Relaxed crystal structures

MnO (P63mc), relaxed in r2SCAN+rVV10:
{"group": "P6_3mc", "cell": {"a": 3.288, "c": 5.425}, "sites": [["Mn", "2b", "1/3", "2/3", 0], ["O", "2b", "1/3", "2/3", 0.3712]]}

BaMnO2 (Pna21), relaxed in r2SCAN+U+rVV10:
{"group": "Pna2_1", "cell": {"a": 6.559, "b": 7.353, "c": 5.917}, "sites": [["Ba", "4a", 0.3688, 0.1214, 0.48], ["Mn", "4a", 0.0784, 0.1356, -0.0155], ["O", "4a", 0.0186, 0.0849, 0.3129], ["O", "4a", 0.3868, 0.1485, 0.9262]]}

Mn3WO6 (R3), relaxed in r2SCAN+U+rVV10:
{"group": "R3", "cell": {"a": 5.312, "c": 13.986}, "sites": [["W", "3a", 0, 0, 0], ["Mn", "3a", 0, 0, 0.2826], ["Mn", "3a", 0, 0, 0.7874], ["Mn", "3a", 0, 0, 0.5081], ["O", "9b", 0.0348, 0.3236, 0.0659], ["O", "9b", 0.6242, 0.9426, 0.5733]]}

MnTcO3 (P-1), relaxed in r2SCAN+U+rVV10:
{"group": "P-1", "cell": {"a": 5.665, "b": 5.795, "c": 5.823, "alpha": 53.85, "beta": 51.9, "gamma": 51.38}, "sites": [["Mn", "2i", 0.3628, 0.3645, 0.352], ["Tc", "2i", 0.1899, 0.1449, 0.1448], ["O", "2i", 0.5797, 0.9527, 0.2372], ["O", "2i", 0.2231, 0.5557, 0.9476], ["O", "2i", 0.9326, 0.2245, 0.5556]]}

MnTcO3 (Pnma), relaxed in r2SCAN+U+rVV10:
{"group": "Pnma", "cell": {"a": 5.35, "b": 7.599, "c": 5.24}, "sites": [["Mn", "4c", 0.0563, 0.25, 0.9888], ["Tc", "4b", 0, 0, 0.5], ["O", "4c", 0.4372, 0.25, 0.126], ["O", "8d", 0.3111, 0.0656, 0.6842]]}
